Relaxed structures: R-3 La4Ti3O12(0001) on P63/mmc MoTe2(0001)

3 cells of La4Ti3O12(0001) on 7 of MoTe2(0001), with [1-100] along [5-4-10]; the film is strained by −2.4% and −2.4% in the plane and +2.1% along its normal. The learned potential PET-MAD placed the film on the substrate, for up to three pairs of terminations. DFT then relaxed up to 6 Å on each side of the interface, with the rest of the substrate held and the rest of the film rigid, and the same atoms of each slab alone.

The interface (36 La, 28 Mo, 108 O, 56 Te and 27 Ti atoms), relaxed in r2SCAN+rVV10:
255
Lattice="-1.7729 9.2123 0 -7.0916 -6.1415 0 0 0 67.2" pbc="T T F"
Te -7.097 -2.047 7.341
Te -3.551 -2.047 7.341
Te -5.324 1.024 7.341
Te -1.778 1.024 7.341
Te -7.097 4.094 7.341
Te -3.551 4.094 7.341
Te -1.778 7.165 7.341
Mo -7.099 -4.094 9.13
Mo -5.326 -1.023 9.13
Mo -1.78 -1.023 9.13
Mo -7.099 2.048 9.13
Mo -3.553 2.048 9.13
Mo -5.326 5.119 9.13
Mo -1.78 5.119 9.13
Te -7.098 -2.047 10.924
Te -3.552 -2.047 10.924
Te -5.325 1.023 10.924
Te -1.779 1.023 10.924
Te -7.098 4.094 10.924
Te -3.552 4.094 10.924
Te -1.779 7.165 10.924
Te -7.092 -4.094 14.402
Te -5.319 -1.024 14.402
Te -1.773 -1.024 14.402
Te -7.092 2.047 14.402
Te -3.546 2.047 14.402
Te -5.319 5.118 14.402
Te -1.773 5.118 14.402
Mo -7.092 -2.047 16.197
Mo -3.546 -2.047 16.197
Mo -5.319 1.024 16.197
Mo -1.773 1.024 16.197
Mo -7.092 4.094 16.197
Mo -3.546 4.094 16.197
Mo -1.773 7.165 16.197
Te -7.092 -4.094 17.992
Te -5.319 -1.024 17.992
Te -1.773 -1.024 17.992
Te -7.092 2.047 17.992
Te -3.546 2.047 17.992
Te -5.319 5.118 17.992
Te -1.773 5.118 17.992
Te -7.092 -2.047 21.521
Te -3.546 -2.047 21.521
Te -5.319 1.024 21.521
Te -1.773 1.024 21.521
Te -7.092 4.094 21.521
Te -3.546 4.094 21.521
Te -1.773 7.165 21.521
Mo -7.092 -4.094 23.317
Mo -5.319 -1.024 23.317
Mo -1.773 -1.024 23.317
Mo -7.092 2.047 23.317
Mo -3.546 2.047 23.317
Mo -5.319 5.118 23.317
Mo -1.773 5.118 23.317
Te -7.092 -2.047 25.112
Te -3.546 -2.047 25.112
Te -5.319 1.024 25.112
Te -1.773 1.024 25.112
Te -7.092 4.094 25.112
Te -3.546 4.094 25.112
Te -1.773 7.165 25.112
Te -7.089 -4.096 28.59
Te -5.317 -1.019 28.597
Te -1.768 -1.024 28.601
Te -7.092 2.043 28.591
Te -3.549 2.047 28.596
Te -5.318 5.117 28.62
Te -1.766 5.114 28.596
Mo -7.086 -2.055 30.387
Mo -3.551 -2.025 30.398
Mo -5.328 1.027 30.394
Mo -1.771 1.032 30.383
Mo -7.116 4.072 30.394
Mo -3.522 4.08 30.397
Mo -1.758 7.16 30.392
Te -5.319 5.119 32.132
Te -7.095 -4.091 32.197
Te -5.325 -1.018 32.193
Te -1.756 -1.019 32.172
Te -7.097 2.038 32.213
Te -3.55 2.039 32.194
Te -1.757 5.116 32.193
La -7.116 -0.538 35.443
La -1.849 0.47 35.444
O -6.665 -5.237 35.54
O -5.137 -2.854 35.523
O -2.614 -1.72 35.542
O -4.833 -0.09 35.53
O -6.129 2.411 35.538
O -0.824 3.442 35.521
La -5.387 4.605 35.51
O -3.114 4.998 35.535
O -1.558 7.344 35.498
O -3.303 2.251 35.599
Ti -3.001 6.621 36.345
Ti -6.576 -3.605 36.353
Ti -4.778 1.52 36.378
La -4.193 -1.563 37.539
La -7.744 2.534 37.52
La -2.419 3.568 37.539
O -5.16 -4.396 37.695
O -6.575 -2.008 37.707
O -1.252 -0.968 37.68
O -6.171 0.695 37.689
O -3.409 0.711 37.737
O -0.855 1.731 37.705
O -4.798 3.107 37.733
O -4.386 5.815 37.715
O -1.616 5.852 37.699
Ti -7.148 -0.533 38.835
Ti -1.832 0.49 38.834
Ti -5.377 4.584 38.85
O -4.177 -3.137 39.914
O -5.573 -0.783 39.911
O -2.822 -0.751 39.923
O -0.255 0.233 39.91
O -7.709 0.955 39.913
O -2.393 1.977 39.919
O -6.382 3.357 39.926
O -3.808 4.336 39.929
O -1.063 4.378 39.917
La -6.562 -3.607 40.031
La -4.784 1.516 40.031
La -3.008 6.632 40.033
Ti -4.194 -1.557 41.23
Ti -7.74 2.537 41.23
Ti -2.421 3.561 41.23
O -5.971 -5.038 42.085
O -5.612 -2.381 42.082
O -2.773 -2.376 42.081
O -4.198 0.08 42.085
O -6.319 1.719 42.081
O -3.839 2.737 42.082
O -1 2.742 42.081
O -2.425 5.198 42.085
O -2.066 7.855 42.082
La -7.149 -0.534 42.386
La -1.83 0.489 42.386
La -5.376 4.584 42.386
La -6.558 -3.605 44.115
La -4.785 1.513 44.115
La -3.012 6.631 44.115
O -4.187 -3.195 44.413
O -5.614 -0.744 44.417
O -2.777 -0.735 44.418
O -0.296 0.28 44.417
O -7.733 0.899 44.413
O -2.414 1.923 44.413
O -6.323 3.36 44.418
O -3.842 4.374 44.417
O -1.004 4.383 44.418
Ti -4.194 -1.559 45.27
Ti -7.74 2.535 45.27
Ti -2.421 3.559 45.27
La -7.148 -0.535 46.462
La -1.829 0.488 46.462
La -5.375 4.583 46.462
O -5.989 -5.094 46.589
O -5.552 -2.372 46.585
O -2.808 -2.333 46.582
O -4.216 0.024 46.589
O -6.354 1.762 46.582
O -3.779 2.746 46.585
O -1.036 2.785 46.582
O -2.443 5.142 46.589
O -2.006 7.864 46.585
Ti -6.558 -3.606 47.686
Ti -4.785 1.512 47.686
Ti -3.012 6.63 47.686
O -4.986 -3.859 48.785
O -7.124 -2.115 48.782
O -1.805 -1.091 48.782
O -5.79 0.28 48.789
O -3.213 1.259 48.785
O -0.471 1.303 48.789
O -5.351 3.003 48.782
O -4.017 5.398 48.789
O -1.44 6.377 48.785
La -4.194 -1.557 48.911
La -7.739 2.537 48.911
La -2.421 3.561 48.911
Ti -7.149 -0.534 50.103
Ti -1.83 0.49 50.103
Ti -5.376 4.584 50.103
O -3.607 -2.991 50.957
O -5.728 -1.352 50.953
O -3.248 -0.334 50.955
O -0.409 -0.329 50.953
O -7.153 1.104 50.957
O -1.834 2.127 50.957
O -6.794 3.76 50.955
O -3.955 3.766 50.953
O -1.475 4.784 50.955
La -6.558 -3.605 51.259
La -4.785 1.513 51.259
La -3.012 6.631 51.259
La -4.194 -1.558 52.987
La -7.74 2.537 52.987
La -2.421 3.56 52.987
O -5.024 -3.815 53.289
O -7.142 -2.172 53.285
O -1.823 -1.148 53.285
O -5.732 0.289 53.29
O -3.251 1.303 53.289
O -0.413 1.312 53.29
O -5.369 2.946 53.285
O -3.959 5.407 53.29
O -1.478 6.421 53.289
Ti -7.149 -0.535 54.142
Ti -1.83 0.488 54.142
Ti -5.376 4.583 54.142
La -6.557 -3.606 55.334
La -4.784 1.512 55.334
La -3.011 6.63 55.334
O -5.76 -1.318 55.439
O -3.192 -0.321 55.447
O -0.441 -0.294 55.439
O -6.738 3.773 55.447
O -3.987 3.8 55.439
O -1.419 4.797 55.447
O -3.615 -3.046 55.455
O -7.161 1.048 55.455
O -1.842 2.072 55.455
Ti -4.194 -1.558 56.524
Ti -7.74 2.537 56.524
Ti -2.421 3.56 56.524
O -6.563 -5.211 57.655
O -5.168 -2.799 57.661
O -2.638 -1.772 57.668
O -4.79 -0.093 57.655
O -6.183 2.322 57.668
O -3.395 2.319 57.661
O -0.865 3.346 57.668
O -3.017 5.025 57.655
O -1.622 7.437 57.661
La -7.15 -0.532 57.846
La -1.831 0.492 57.846
La -5.377 4.586 57.846
Ti -6.559 -3.604 59.004
Ti -4.786 1.514 59.004
Ti -3.013 6.632 59.004
O -6.457 -1.981 59.822
O -1.139 -0.958 59.822
O -3.427 0.61 59.81
O -6.245 0.784 59.813
O -0.926 1.808 59.813
O -4.685 3.137 59.822
O -6.973 4.705 59.81
O -1.654 5.728 59.81
O -4.472 5.902 59.813
La -4.194 -1.556 59.885
La -7.739 2.538 59.885
La -2.421 3.562 59.885

The strained slab of R-3 La4Ti3O12(0001) alone (36 La, 108 O and 27 Ti atoms), relaxed in r2SCAN+rVV10:
171
Lattice="-1.7729 9.2123 0 -7.0916 -6.1415 0 0 0 38.4" pbc="T T F"
La -7.132 -0.537 6.984
O -4.87 -0.105 7.049
La -1.839 0.478 6.985
La -5.378 4.6 6.984
O -6.667 -5.231 7.052
O -5.113 -2.871 7.059
O -2.596 -1.698 7.051
O -3.323 2.239 7.067
O -6.136 2.422 7.054
O -0.824 3.439 7.058
O -3.111 5.002 7.056
O -1.548 7.348 7.061
Ti -6.568 -3.61 7.874
Ti -4.785 1.52 7.875
Ti -3.007 6.623 7.874
La -4.198 -1.56 9.043
La -7.744 2.534 9.05
La -2.425 3.558 9.058
O -5.166 -4.405 9.217
O -6.575 -2.009 9.23
O -1.258 -0.975 9.214
O -6.186 0.689 9.199
O -3.402 0.717 9.233
O -0.856 1.724 9.221
O -4.799 3.102 9.238
O -4.406 5.811 9.212
O -1.636 5.836 9.239
Ti -7.152 -0.537 10.356
Ti -1.835 0.487 10.356
Ti -5.38 4.583 10.356
O -4.175 -3.14 11.43
O -5.578 -0.782 11.432
O -2.831 -0.745 11.442
O -0.26 0.237 11.432
O -7.716 0.956 11.431
O -2.399 1.978 11.433
O -6.381 3.352 11.442
O -3.805 4.334 11.434
O -1.06 4.374 11.443
La -6.561 -3.607 11.551
La -4.787 1.515 11.55
La -3.011 6.629 11.552
Ti -4.197 -1.559 12.748
Ti -7.743 2.535 12.748
Ti -2.424 3.559 12.748
O -5.974 -5.039 13.602
O -5.614 -2.383 13.6
O -2.776 -2.377 13.598
O -4.201 0.078 13.602
O -6.322 1.717 13.598
O -3.842 2.735 13.6
O -1.003 2.741 13.598
O -2.428 5.197 13.602
O -2.069 7.853 13.6
La -7.152 -0.536 13.904
La -1.833 0.488 13.904
La -5.379 4.582 13.904
La -6.561 -3.606 15.632
La -4.788 1.512 15.632
La -3.015 6.629 15.632
O -4.19 -3.197 15.93
O -5.617 -0.746 15.934
O -2.78 -0.736 15.935
O -0.299 0.278 15.934
O -7.736 0.898 15.93
O -2.417 1.921 15.93
O -6.326 3.358 15.935
O -3.844 4.372 15.934
O -1.007 4.382 15.935
Ti -4.196 -1.561 16.787
Ti -7.742 2.534 16.787
Ti -2.424 3.557 16.787
La -7.151 -0.537 17.98
La -1.832 0.487 17.98
La -5.378 4.581 17.98
O -5.992 -5.096 18.106
O -5.555 -2.374 18.103
O -2.811 -2.334 18.099
O -4.219 0.022 18.106
O -6.357 1.76 18.099
O -3.782 2.744 18.103
O -1.038 2.784 18.099
O -2.446 5.14 18.106
O -2.009 7.862 18.103
Ti -6.56 -3.607 19.203
Ti -4.787 1.511 19.203
Ti -3.014 6.629 19.203
O -4.988 -3.861 20.303
O -7.127 -2.116 20.3
O -1.808 -1.093 20.3
O -5.793 0.278 20.306
O -3.215 1.257 20.303
O -0.474 1.302 20.306
O -5.354 3.002 20.3
O -4.02 5.396 20.306
O -1.443 6.375 20.303
La -4.196 -1.559 20.428
La -7.742 2.536 20.428
La -2.424 3.559 20.428
Ti -7.152 -0.535 21.62
Ti -1.833 0.488 21.62
Ti -5.379 4.583 21.62
O -3.61 -2.992 22.475
O -5.731 -1.354 22.471
O -3.251 -0.336 22.472
O -0.412 -0.33 22.471
O -7.156 1.102 22.475
O -1.837 2.126 22.475
O -6.797 3.759 22.472
O -3.958 3.764 22.471
O -1.478 4.782 22.472
La -6.561 -3.607 22.776
La -4.788 1.511 22.776
La -3.015 6.629 22.776
La -4.197 -1.559 24.505
La -7.743 2.535 24.505
La -2.424 3.559 24.505
O -5.026 -3.817 24.806
O -7.145 -2.173 24.802
O -1.826 -1.15 24.802
O -5.735 0.287 24.808
O -3.253 1.301 24.806
O -0.416 1.311 24.808
O -5.372 2.945 24.802
O -3.962 5.405 24.808
O -1.48 6.419 24.806
Ti -7.151 -0.537 25.659
Ti -1.833 0.487 25.659
Ti -5.378 4.581 25.659
La -6.56 -3.608 26.852
La -4.787 1.51 26.852
La -3.014 6.628 26.852
O -3.618 -3.048 26.972
O -5.763 -1.319 26.957
O -3.195 -0.323 26.965
O -0.444 -0.296 26.957
O -7.163 1.047 26.972
O -1.845 2.07 26.972
O -6.74 3.772 26.965
O -3.99 3.798 26.957
O -1.422 4.795 26.965
Ti -4.197 -1.559 28.041
Ti -7.743 2.535 28.041
Ti -2.424 3.559 28.041
O -6.566 -5.212 29.172
O -5.171 -2.801 29.179
O -2.64 -1.774 29.185
O -4.793 -0.094 29.172
O -6.186 2.321 29.185
O -3.398 2.317 29.179
O -0.867 3.344 29.185
O -3.02 5.024 29.172
O -1.625 7.435 29.179
La -7.153 -0.534 29.363
La -1.834 0.49 29.363
La -5.38 4.584 29.363
Ti -6.562 -3.605 30.521
Ti -4.789 1.513 30.521
Ti -3.016 6.631 30.521
O -6.46 -1.983 31.339
O -1.142 -0.959 31.339
O -3.429 0.609 31.328
O -6.247 0.783 31.33
O -0.929 1.806 31.33
O -4.687 3.135 31.339
O -6.975 4.703 31.328
O -1.657 5.727 31.328
O -4.475 5.901 31.33
La -4.196 -1.558 31.402
La -7.742 2.537 31.402
La -2.424 3.56 31.402
